Relaxed structures from a DFT study of the fcc Rh(001) / 6.9 Cl atoms per nm² / fcc Rh(001) junction

They can include metastable forms and reference structures, such as a clean host or a free molecule. Learned potentials proposed many of the starting structures, and made any amorphous part.

The stack (4 Cl and 82 Rh atoms), relaxed in r2SCAN under constraints:
86
Lattice="7.6012 0 0 0 7.6012 0 0 0 33" pbc="T T F"
Rh 1.9 0 6.5
Rh 5.701 0 6.5
Rh 0 1.9 6.5
Rh 3.801 1.9 6.5
Rh 1.9 3.801 6.5
Rh 5.701 3.801 6.5
Rh 0 5.701 6.5
Rh 3.801 5.701 6.5
Rh 0 0 8.4
Rh 3.801 0 8.4
Rh 1.9 1.9 8.4
Rh 5.701 1.9 8.4
Rh 0 3.801 8.4
Rh 3.801 3.801 8.4
Rh 1.9 5.701 8.4
Rh 5.701 5.701 8.4
Rh 0 1.9 10.295
Rh 3.8 1.9 10.288
Rh 1.899 3.809 10.292
Rh 5.703 3.809 10.292
Rh 0 5.701 10.277
Rh 3.8 5.702 10.306
Rh 1.899 7.592 10.292
Rh 5.703 7.592 10.293
Rh 1.881 1.901 12.179
Rh 5.72 1.901 12.178
Rh 0.001 3.814 12.229
Rh 3.8 3.809 12.197
Rh 1.915 5.701 12.203
Rh 5.687 5.701 12.201
Rh 0.001 7.589 12.23
Rh 3.8 7.591 12.196
Rh 3.801 1.901 13.954
Rh 0.002 1.902 14.071
Rh 1.886 3.819 14.061
Rh 5.715 3.817 14.055
Rh 7.6 5.701 14.117
Rh 1.883 7.582 14.063
Rh 5.719 7.584 14.056
Cl 3.807 4.07 15.479
Cl 3.808 7.387 15.476
Rh 7.594 3.845 16.041
Rh 7.594 7.556 16.041
Rh 1.841 5.703 16.182
Rh 5.735 5.704 16.181
Cl 1.687 1.912 16.748
Cl 5.974 1.911 16.744
Rh 7.589 5.707 18.106
Rh 1.87 3.827 18.166
Rh 5.705 3.822 18.168
Rh 3.79 5.709 18.152
Rh 1.869 7.59 18.162
Rh 5.706 7.594 18.164
Rh 3.789 1.907 18.268
Rh 7.588 0.022 20.021
Rh 1.877 1.907 20.026
Rh 5.696 1.907 20.026
Rh 3.789 3.827 20.044
Rh 7.588 3.793 20.022
Rh 1.876 5.709 19.993
Rh 5.703 5.708 19.995
Rh 3.789 7.589 20.044
Rh 1.88 0.006 21.931
Rh 5.697 0.006 21.931
Rh 3.788 1.907 21.934
Rh 7.591 1.907 21.917
Rh 1.88 3.809 21.931
Rh 5.697 3.809 21.931
Rh 3.788 5.708 21.929
Rh 7.589 5.708 21.948
Rh 3.788 0.007 23.823
Rh 7.589 0.007 23.823
Rh 1.888 1.907 23.823
Rh 5.689 1.907 23.823
Rh 3.788 3.808 23.823
Rh 7.589 3.808 23.823
Rh 1.888 5.708 23.823
Rh 5.689 5.708 23.823
Rh 1.888 0.007 25.723
Rh 5.689 0.007 25.723
Rh 3.788 1.907 25.723
Rh 7.589 1.907 25.723
Rh 1.888 3.808 25.723
Rh 5.689 3.808 25.723
Rh 3.788 5.708 25.723
Rh 7.589 5.708 25.723

The stack (4 Cl and 82 Rh atoms), relaxed in r2SCAN under constraints:
86
Lattice="7.6012 0 0 0 7.6012 0 0 0 33" pbc="T T F"
Rh 1.9 0 6.5
Rh 5.701 0 6.5
Rh 0 1.9 6.5
Rh 3.801 1.9 6.5
Rh 1.9 3.801 6.5
Rh 5.701 3.801 6.5
Rh 0 5.701 6.5
Rh 3.801 5.701 6.5
Rh 0 0 8.4
Rh 3.801 0 8.4
Rh 1.9 1.9 8.4
Rh 5.701 1.9 8.4
Rh 0 3.801 8.4
Rh 3.801 3.801 8.4
Rh 1.9 5.701 8.4
Rh 5.701 5.701 8.4
Rh 3.802 1.902 10.31
Rh 7.598 1.907 10.298
Rh 1.893 3.804 10.298
Rh 5.698 3.798 10.278
Rh 0.003 5.704 10.278
Rh 3.808 5.697 10.298
Rh 1.899 7.6 10.31
Rh 5.704 7.594 10.298
Rh 3.797 0.003 12.2
Rh 1.904 1.897 12.2
Rh 5.714 1.914 12.21
Rh 0.003 3.798 12.202
Rh 3.814 3.813 12.211
Rh 1.887 5.688 12.211
Rh 5.697 5.704 12.202
Rh 7.588 7.588 12.21
Rh 3.81 1.91 14.028
Rh 1.891 7.592 14.028
Rh 7.575 1.947 14.084
Rh 1.853 3.826 14.085
Rh 5.72 3.82 14.112
Rh 3.848 5.676 14.085
Rh 7.582 5.682 14.112
Rh 5.727 7.555 14.083
Cl 0.634 0.842 16.063
Cl 5.065 1.056 16.062
Cl 2.963 3.169 16.063
Rh 7.529 3.873 16.063
Rh 5.773 5.628 16.062
Cl 2.736 6.33 16.062
Rh 7.575 1.947 18.041
Rh 1.853 3.826 18.04
Rh 5.719 3.82 18.013
Rh 3.848 5.676 18.039
Rh 7.582 5.682 18.013
Rh 5.727 7.555 18.041
Rh 3.81 1.91 18.097
Rh 1.891 7.592 18.097
Rh 3.797 0.003 19.924
Rh 1.904 1.897 19.924
Rh 5.714 1.914 19.915
Rh 0.003 3.798 19.923
Rh 3.814 3.813 19.914
Rh 1.886 5.688 19.914
Rh 5.697 5.704 19.923
Rh 7.588 7.588 19.915
Rh 3.802 1.902 21.815
Rh 7.598 1.907 21.827
Rh 1.893 3.804 21.827
Rh 5.698 3.798 21.847
Rh 0.003 5.703 21.847
Rh 3.808 5.697 21.827
Rh 1.899 7.6 21.815
Rh 5.704 7.594 21.827
Rh 0 0 23.724
Rh 3.8 0 23.724
Rh 1.9 1.9 23.724
Rh 5.701 1.9 23.724
Rh 0 3.801 23.724
Rh 3.8 3.801 23.724
Rh 1.9 5.701 23.724
Rh 5.701 5.701 23.724
Rh 1.9 0 25.625
Rh 5.701 0 25.625
Rh 0 1.9 25.625
Rh 3.8 1.9 25.625
Rh 1.9 3.801 25.625
Rh 5.701 3.801 25.625
Rh 0 5.701 25.625
Rh 3.8 5.701 25.625

The stack (4 Cl and 80 Rh atoms), relaxed in r2SCAN under constraints:
84
Lattice="7.6012 0 0 0 7.6012 0 0 0 33" pbc="T T F"
Rh 1.9 0 6.5
Rh 5.701 0 6.5
Rh 0 1.9 6.5
Rh 3.801 1.9 6.5
Rh 1.9 3.801 6.5
Rh 5.701 3.801 6.5
Rh 0 5.701 6.5
Rh 3.801 5.701 6.5
Rh 0 0 8.4
Rh 3.801 0 8.4
Rh 1.9 1.9 8.4
Rh 5.701 1.9 8.4
Rh 0 3.801 8.4
Rh 3.801 3.801 8.4
Rh 1.9 5.701 8.4
Rh 5.701 5.701 8.4
Rh 0 1.9 10.287
Rh 3.8 1.9 10.311
Rh 1.903 3.804 10.288
Rh 5.697 3.805 10.288
Rh 0 5.701 10.273
Rh 3.8 5.701 10.286
Rh 1.903 7.597 10.288
Rh 5.697 7.596 10.288
Rh -0.001 0.001 12.198
Rh 3.8 0.004 12.183
Rh 1.931 1.9 12.223
Rh 5.668 1.9 12.222
Rh 3.8 3.795 12.185
Rh 7.6 3.8 12.198
Rh 1.925 5.7 12.183
Rh 5.675 5.7 12.182
Rh 7.6 1.9 14.034
Rh 1.87 3.834 14.014
Rh 5.728 3.834 14.012
Rh 1.869 7.567 14.013
Rh 5.729 7.568 14.012
Rh 7.599 5.7 14.074
Cl 3.8 4.002 15.368
Cl 3.8 7.464 15.361
Rh 7.597 3.833 16.023
Rh 7.596 7.566 16.016
Rh 1.86 5.704 16.077
Rh 5.73 5.704 16.075
Cl 1.726 1.917 16.73
Cl 5.869 1.916 16.73
Rh 7.594 5.711 18.022
Rh 1.86 3.841 18.086
Rh 5.726 3.841 18.085
Rh 3.793 5.713 18.061
Rh 1.858 7.584 18.079
Rh 5.728 7.583 18.079
Rh 3.793 0.044 19.87
Rh 7.593 0.036 19.912
Rh 1.896 1.911 19.91
Rh 5.687 1.911 19.911
Rh 3.793 3.779 19.872
Rh 7.593 3.788 19.915
Rh 1.894 5.714 19.897
Rh 5.692 5.714 19.898
Rh 1.887 0.016 21.808
Rh 5.696 0.015 21.808
Rh 3.791 1.912 21.784
Rh 7.592 1.912 21.808
Rh 1.887 3.808 21.807
Rh 5.696 3.809 21.807
Rh 3.792 5.713 21.809
Rh 7.593 5.713 21.823
Rh 3.791 0.012 23.695
Rh 7.592 0.012 23.695
Rh 1.891 1.912 23.695
Rh 5.691 1.912 23.695
Rh 3.791 3.812 23.695
Rh 7.592 3.812 23.695
Rh 1.891 5.713 23.695
Rh 5.691 5.713 23.695
Rh 1.891 0.012 25.595
Rh 5.691 0.012 25.595
Rh 3.791 1.912 25.595
Rh 7.592 1.912 25.595
Rh 1.891 3.812 25.595
Rh 5.691 3.812 25.595
Rh 3.791 5.713 25.595
Rh 7.592 5.713 25.595

One of the parted halves (2 Cl and 44 Rh atoms), relaxed in r2SCAN with the first 16 atoms held:
46
Lattice="7.6012 0 0 0 7.6012 0 0 0 33" pbc="T T F"
Rh 3.752 0 23.677
Rh 7.552 0 23.677
Rh 1.851 1.9 23.677
Rh 5.652 1.9 23.677
Rh 3.752 3.801 23.677
Rh 7.552 3.801 23.677
Rh 1.851 5.701 23.677
Rh 5.652 5.701 23.677
Rh 1.851 0 25.577
Rh 5.652 0 25.577
Rh 3.752 1.9 25.577
Rh 7.552 1.9 25.577
Rh 1.851 3.801 25.577
Rh 5.652 3.801 25.577
Rh 3.752 5.701 25.577
Rh 7.552 5.701 25.577
Cl 1.667 0 14.612
Cl 2.036 3.801 14.612
Rh 1.852 1.9 16.223
Rh 1.851 5.701 16.223
Rh 7.556 0 16.287
Rh 3.748 3.8 16.287
Rh 1.892 0 17.985
Rh 5.66 0 18.004
Rh 3.79 1.87 17.994
Rh 7.514 1.93 17.994
Rh 1.81 3.8 17.986
Rh 5.644 3.801 18.004
Rh 3.79 5.731 17.994
Rh 7.514 5.671 17.994
Rh 3.737 0 19.857
Rh 7.558 0 19.885
Rh 1.851 1.9 19.88
Rh 5.652 1.9 19.861
Rh 3.746 3.801 19.885
Rh 7.567 3.8 19.857
Rh 1.851 5.701 19.879
Rh 5.652 5.701 19.861
Rh 1.845 0 21.801
Rh 5.653 0 21.769
Rh 3.742 1.907 21.783
Rh 7.562 1.894 21.783
Rh 1.858 3.801 21.801
Rh 5.651 3.801 21.769
Rh 3.742 5.694 21.783
Rh 7.562 5.708 21.783

One of the parted halves (2 Cl and 42 Rh atoms), relaxed in r2SCAN with the first 16 atoms held:
44
Lattice="7.6012 0 0 0 7.6012 0 0 0 33" pbc="T T F"
Rh 1.9 0 6.5
Rh 5.701 0 6.5
Rh 0 1.9 6.5
Rh 3.801 1.9 6.5
Rh 1.9 3.801 6.5
Rh 5.701 3.801 6.5
Rh 0 5.701 6.5
Rh 3.801 5.701 6.5
Rh 0 0 8.4
Rh 3.801 0 8.4
Rh 1.9 1.9 8.4
Rh 5.701 1.9 8.4
Rh 0 3.801 8.4
Rh 3.801 3.801 8.4
Rh 1.9 5.701 8.4
Rh 5.701 5.701 8.4
Rh 1.885 0 10.265
Rh 5.706 0 10.289
Rh 0.003 1.893 10.295
Rh 3.796 1.899 10.297
Rh 1.893 3.801 10.265
Rh 5.71 3.801 10.338
Rh 0.003 5.708 10.295
Rh 3.796 5.702 10.297
Rh 3.787 0 12.187
Rh 7.592 0 12.18
Rh 1.905 1.925 12.161
Rh 5.695 1.928 12.245
Rh 3.836 3.8 12.219
Rh 7.581 3.8 12.238
Rh 1.905 5.676 12.161
Rh 5.695 5.673 12.245
Rh 0.027 1.897 14.028
Rh 3.777 1.87 14.022
Rh 0.027 5.704 14.028
Rh 3.777 5.732 14.022
Rh 1.978 0 14.083
Rh 5.701 0 14.051
Rh 1.918 3.8 14.067
Rh 7.594 0 15.745
Rh 1.877 1.923 15.832
Rh 1.876 5.677 15.832
Cl 2.182 3.801 17.198
Cl 1.65 0 17.466

One of the parted halves (2 Cl and 40 Rh atoms), relaxed in r2SCAN with the first 16 atoms held:
42
Lattice="7.6012 0 0 0 7.6012 0 0 0 33" pbc="T T F"
Rh 3.752 0 23.677
Rh 7.552 0 23.677
Rh 1.851 1.9 23.677
Rh 5.652 1.9 23.677
Rh 3.752 3.801 23.677
Rh 7.552 3.801 23.677
Rh 1.851 5.701 23.677
Rh 5.652 5.701 23.677
Rh 1.851 0 25.577
Rh 5.652 0 25.577
Rh 3.752 1.9 25.577
Rh 7.552 1.9 25.577
Rh 1.851 3.801 25.577
Rh 5.652 3.801 25.577
Rh 3.752 5.701 25.577
Rh 7.552 5.701 25.577
Cl 1.852 1.9 16.417
Cl 5.652 5.701 16.417
Rh 5.652 0.024 18.024
Rh 3.776 1.9 18.024
Rh 7.528 1.9 18.024
Rh 1.851 3.825 18.024
Rh 5.652 3.776 18.025
Rh 3.728 5.701 18.024
Rh 7.576 5.701 18.024
Rh 1.851 7.577 18.025
Rh 5.652 1.9 19.794
Rh 1.851 5.701 19.794
Rh 3.752 0 19.881
Rh 7.552 0 19.881
Rh 1.851 1.9 19.883
Rh 3.752 3.801 19.881
Rh 7.552 3.8 19.881
Rh 5.652 5.701 19.883
Rh 1.851 0.003 21.781
Rh 3.749 1.9 21.781
Rh 7.555 1.9 21.781
Rh 1.851 3.797 21.781
Rh 5.652 3.804 21.781
Rh 3.754 5.701 21.781
Rh 7.55 5.701 21.781
Rh 5.652 7.598 21.781

One of the parted halves (3 Cl and 38 Rh atoms), relaxed in r2SCAN with the first 16 atoms held:
41
Lattice="7.6012 0 0 0 7.6012 0 0 0 33" pbc="T T F"
Rh 1.9 0 6.5
Rh 5.701 0 6.5
Rh 0 1.9 6.5
Rh 3.801 1.9 6.5
Rh 1.9 3.801 6.5
Rh 5.701 3.801 6.5
Rh 0 5.701 6.5
Rh 3.801 5.701 6.5
Rh 0 0 8.4
Rh 3.801 0 8.4
Rh 1.9 1.9 8.4
Rh 5.701 1.9 8.4
Rh 0 3.801 8.4
Rh 3.801 3.801 8.4
Rh 1.9 5.701 8.4
Rh 5.701 5.701 8.4
Rh 1.891 0 10.284
Rh 5.711 0 10.284
Rh 0 1.909 10.287
Rh 3.801 1.91 10.289
Rh 1.894 3.8 10.286
Rh 5.707 3.801 10.286
Rh 0 5.692 10.287
Rh 3.801 5.691 10.289
Rh 0.001 0 12.211
Rh 3.802 0 12.247
Rh 1.905 1.935 12.19
Rh 5.698 1.934 12.19
Rh 0 3.8 12.222
Rh 3.801 3.801 12.169
Rh 1.905 5.667 12.19
Rh 5.698 5.667 12.19
Rh 1.943 0 14.009
Rh 5.661 0 14.008
Rh 0.002 1.932 13.994
Rh 3.802 1.917 14.006
Rh 0.002 5.668 13.994
Rh 3.802 5.684 14.006
Cl 0.01 3.8 15.414
Cl 3.806 3.8 15.38
Cl 0 -0.001 15.651

One of the parted halves (1 Cl and 44 Rh atoms), relaxed in r2SCAN with the first 16 atoms held:
45
Lattice="7.6012 0 0 0 7.6012 0 0 0 33" pbc="T T F"
Rh 3.752 0 23.677
Rh 7.552 0 23.677
Rh 1.851 1.9 23.677
Rh 5.652 1.9 23.677
Rh 3.752 3.801 23.677
Rh 7.552 3.801 23.677
Rh 1.851 5.701 23.677
Rh 5.652 5.701 23.677
Rh 1.851 0 25.577
Rh 5.652 0 25.577
Rh 3.752 1.9 25.577
Rh 7.552 1.9 25.577
Rh 1.851 3.801 25.577
Rh 5.652 3.801 25.577
Rh 3.752 5.701 25.577
Rh 7.552 5.701 25.577
Cl 1.956 3.8 14.641
Rh 0.013 0 16.272
Rh 1.826 1.902 16.251
Rh 3.713 3.801 16.283
Rh 1.826 5.699 16.251
Rh 1.897 0 17.965
Rh 5.644 0 18.019
Rh 3.789 1.865 17.983
Rh 7.511 1.911 17.994
Rh 1.819 3.801 18.039
Rh 5.638 3.801 17.999
Rh 3.789 5.736 17.983
Rh 7.512 5.69 17.994
Rh 7.552 3.801 19.849
Rh 3.744 0 19.851
Rh 7.555 0 19.886
Rh 1.852 1.908 19.879
Rh 5.648 1.903 19.86
Rh 3.756 3.801 19.892
Rh 1.852 5.693 19.879
Rh 5.648 5.698 19.86
Rh 1.846 0 21.796
Rh 5.655 0 21.773
Rh 3.739 1.905 21.788
Rh 7.563 1.894 21.783
Rh 1.857 3.801 21.8
Rh 5.651 3.801 21.777
Rh 3.739 5.697 21.788
Rh 7.563 5.708 21.783

One of the parted halves (2 Cl and 38 Rh atoms), relaxed in r2SCAN with the first 16 atoms held:
40
Lattice="7.6012 0 0 0 7.6012 0 0 0 33" pbc="T T F"
Rh 1.9 0 6.5
Rh 5.701 0 6.5
Rh 0 1.9 6.5
Rh 3.801 1.9 6.5
Rh 1.9 3.801 6.5
Rh 5.701 3.801 6.5
Rh 0 5.701 6.5
Rh 3.801 5.701 6.5
Rh 0 0 8.4
Rh 3.801 0 8.4
Rh 1.9 1.9 8.4
Rh 5.701 1.9 8.4
Rh 0 3.801 8.4
Rh 3.801 3.801 8.4
Rh 1.9 5.701 8.4
Rh 5.701 5.701 8.4
Rh 1.901 0 10.292
Rh 5.701 0 10.292
Rh 0 1.915 10.292
Rh 3.801 1.915 10.292
Rh 1.901 3.801 10.285
Rh 5.701 3.801 10.285
Rh 0 5.686 10.292
Rh 3.801 5.686 10.292
Rh 0 0 12.213
Rh 3.801 0 12.213
Rh 1.901 1.934 12.201
Rh 5.702 1.934 12.201
Rh 0.001 3.801 12.183
Rh 3.801 3.801 12.183
Rh 1.901 5.667 12.201
Rh 5.702 5.667 12.201
Rh 1.901 0 13.98
Rh 5.702 0 13.979
Rh 0.001 1.897 14.006
Rh 3.801 1.898 14.005
Rh 0.001 5.704 14.006
Rh 3.802 5.703 14.005
Cl 0.003 3.8 15.373
Cl 3.803 3.8 15.373

One of the parted halves (2 Cl and 44 Rh atoms), relaxed in r2SCAN with the first 16 atoms held:
46
Lattice="7.6012 0 0 0 7.6012 0 0 0 33" pbc="T T F"
Rh 3.752 0 23.677
Rh 7.552 0 23.677
Rh 1.851 1.9 23.677
Rh 5.652 1.9 23.677
Rh 3.752 3.801 23.677
Rh 7.552 3.801 23.677
Rh 1.851 5.701 23.677
Rh 5.652 5.701 23.677
Rh 1.851 0 25.577
Rh 5.652 0 25.577
Rh 3.752 1.9 25.577
Rh 7.552 1.9 25.577
Rh 1.851 3.801 25.577
Rh 5.652 3.801 25.577
Rh 3.752 5.701 25.577
Rh 7.552 5.701 25.577
Cl 1.665 0 14.612
Cl 2.037 3.8 14.612
Rh 1.851 1.9 16.223
Rh 1.851 5.701 16.223
Rh 7.556 0 16.287
Rh 3.748 3.8 16.287
Rh 1.892 0 17.986
Rh 5.66 0 18.004
Rh 3.79 1.87 17.994
Rh 7.514 1.931 17.994
Rh 1.81 3.801 17.986
Rh 5.644 3.801 18.004
Rh 3.79 5.731 17.994
Rh 7.514 5.671 17.994
Rh 3.737 0 19.857
Rh 7.558 0 19.885
Rh 1.851 1.9 19.879
Rh 5.652 1.9 19.861
Rh 3.746 3.801 19.885
Rh 7.567 3.801 19.857
Rh 1.851 5.701 19.88
Rh 5.652 5.701 19.861
Rh 1.845 0 21.801
Rh 5.653 0 21.769
Rh 3.742 1.907 21.783
Rh 7.562 1.894 21.783
Rh 1.858 3.801 21.801
Rh 5.651 3.801 21.769
Rh 3.742 5.694 21.783
Rh 7.562 5.708 21.783

One of the parted halves (2 Cl and 37 Rh atoms), relaxed in r2SCAN with the first 16 atoms held:
39
Lattice="7.6012 0 0 0 7.6012 0 0 0 33" pbc="T T F"
Rh 1.9 0 6.5
Rh 5.701 0 6.5
Rh 0 1.9 6.5
Rh 3.801 1.9 6.5
Rh 1.9 3.801 6.5
Rh 5.701 3.801 6.5
Rh 0 5.701 6.5
Rh 3.801 5.701 6.5
Rh 0 0 8.4
Rh 3.801 0 8.4
Rh 1.9 1.9 8.4
Rh 5.701 1.9 8.4
Rh 0 3.801 8.4
Rh 3.801 3.801 8.4
Rh 1.9 5.701 8.4
Rh 5.701 5.701 8.4
Rh 1.898 0.001 10.282
Rh 5.703 0.001 10.281
Rh 0 1.911 10.284
Rh 3.801 1.887 10.315
Rh 1.909 3.803 10.293
Rh 5.693 3.803 10.294
Rh 0 5.69 10.286
Rh 3.801 5.701 10.287
Rh 3.8 0.046 12.17
Rh 1.91 1.931 12.188
Rh 5.691 1.931 12.188
Rh 0 3.793 12.166
Rh 3.801 3.811 12.186
Rh 1.894 5.666 12.197
Rh 5.707 5.666 12.198
Rh 7.6 7.584 12.24
Rh 3.801 5.731 13.925
Rh 1.878 0.006 13.975
Rh 5.722 0.006 13.974
Rh 0 1.897 13.981
Rh 0 5.647 13.989
Cl 7.584 3.765 15.382
Cl 3.799 7.533 15.538

One of the parted halves (2 Cl and 45 Rh atoms), relaxed in r2SCAN with the first 16 atoms held:
47
Lattice="7.6012 0 0 0 7.6012 0 0 0 33" pbc="T T F"
Rh 3.752 0 23.677
Rh 7.552 0 23.677
Rh 1.851 1.9 23.677
Rh 5.652 1.9 23.677
Rh 3.752 3.801 23.677
Rh 7.552 3.801 23.677
Rh 1.851 5.701 23.677
Rh 5.652 5.701 23.677
Rh 1.851 0 25.577
Rh 5.652 0 25.577
Rh 3.752 1.9 25.577
Rh 7.552 1.9 25.577
Rh 1.851 3.801 25.577
Rh 5.652 3.801 25.577
Rh 3.752 5.701 25.577
Rh 7.552 5.701 25.577
Cl 5.138 3.285 14.395
Cl 1.758 7.574 14.634
Rh 7.568 0.027 16.248
Rh 1.863 1.903 16.216
Rh 5.672 1.912 16.236
Rh 3.718 3.776 16.2
Rh 1.866 5.715 16.236
Rh 1.835 3.802 17.947
Rh 5.653 7.584 17.946
Rh 1.883 0.001 18.029
Rh 3.764 1.89 18.001
Rh 7.556 1.949 17.988
Rh 5.681 3.837 18.013
Rh 3.78 5.702 17.99
Rh 7.54 5.677 17.983
Rh 3.755 7.599 19.847
Rh 1.856 1.894 19.876
Rh 5.655 1.893 19.87
Rh 3.746 3.804 19.892
Rh 7.551 3.801 19.864
Rh 1.851 5.708 19.88
Rh 5.654 5.694 19.857
Rh 7.545 7.6 19.89
Rh 1.845 0.004 21.792
Rh 5.651 0.008 21.78
Rh 3.749 1.906 21.792
Rh 7.555 1.892 21.795
Rh 1.852 3.797 21.793
Rh 5.65 3.79 21.777
Rh 3.743 5.698 21.783
Rh 7.562 5.707 21.783

One of the parted halves (2 Cl and 40 Rh atoms), relaxed in r2SCAN with the first 16 atoms held:
42
Lattice="7.6012 0 0 0 7.6012 0 0 0 33" pbc="T T F"
Rh 1.9 0 6.5
Rh 5.701 0 6.5
Rh 0 1.9 6.5
Rh 3.801 1.9 6.5
Rh 1.9 3.801 6.5
Rh 5.701 3.801 6.5
Rh 0 5.701 6.5
Rh 3.801 5.701 6.5
Rh 0 0 8.4
Rh 3.801 0 8.4
Rh 1.9 1.9 8.4
Rh 5.701 1.9 8.4
Rh 0 3.801 8.4
Rh 3.801 3.801 8.4
Rh 1.9 5.701 8.4
Rh 5.701 5.701 8.4
Rh 1.9 0.004 10.295
Rh 0.003 1.9 10.296
Rh 3.798 1.9 10.295
Rh 1.9 3.797 10.296
Rh 5.701 3.804 10.295
Rh 3.803 5.701 10.296
Rh 7.599 5.701 10.296
Rh 5.701 7.598 10.296
Rh 0 0 12.196
Rh 3.801 0 12.196
Rh 1.901 1.9 12.194
Rh 0 3.8 12.196
Rh 3.801 3.801 12.196
Rh 5.701 5.701 12.194
Rh 5.701 1.9 12.283
Rh 1.901 5.701 12.283
Rh 5.701 0.024 14.052
Rh 3.825 1.9 14.053
Rh 7.578 1.9 14.053
Rh 1.9 3.825 14.052
Rh 5.701 3.776 14.052
Rh 0.024 5.701 14.053
Rh 3.777 5.701 14.053
Rh 1.9 7.577 14.052
Cl 1.9 1.901 15.66
Cl 5.701 5.701 15.66

One of the parted halves (2 Cl and 42 Rh atoms), relaxed in r2SCAN with the first 16 atoms held:
44
Lattice="7.6012 0 0 0 7.6012 0 0 0 33" pbc="T T F"
Rh 3.752 0 23.677
Rh 7.552 0 23.677
Rh 1.851 1.9 23.677
Rh 5.652 1.9 23.677
Rh 3.752 3.801 23.677
Rh 7.552 3.801 23.677
Rh 1.851 5.701 23.677
Rh 5.652 5.701 23.677
Rh 1.851 0 25.577
Rh 5.652 0 25.577
Rh 3.752 1.9 25.577
Rh 7.552 1.9 25.577
Rh 1.851 3.801 25.577
Rh 5.652 3.801 25.577
Rh 3.752 5.701 25.577
Rh 7.552 5.701 25.577
Cl 2.062 3.801 14.898
Cl 5.38 0.011 15.58
Rh 0.021 0.002 16.256
Rh 1.812 1.917 16.262
Rh 1.814 5.685 16.262
Rh 1.915 0 17.985
Rh 5.583 0 17.976
Rh 1.868 3.801 18.05
Rh 3.701 1.886 18.067
Rh 7.599 1.874 18.058
Rh 3.701 5.716 18.066
Rh 7.599 5.728 18.057
Rh 5.649 1.928 19.816
Rh 7.515 3.801 19.834
Rh 5.649 5.673 19.816
Rh 3.77 0 19.902
Rh 7.517 0 19.892
Rh 1.856 1.92 19.917
Rh 3.798 3.801 19.869
Rh 1.856 5.682 19.916
Rh 1.846 0 21.811
Rh 5.658 0 21.789
Rh 3.744 1.901 21.784
Rh 7.557 1.892 21.781
Rh 1.84 3.801 21.809
Rh 5.664 3.801 21.75
Rh 3.744 5.7 21.784
Rh 7.557 5.709 21.781
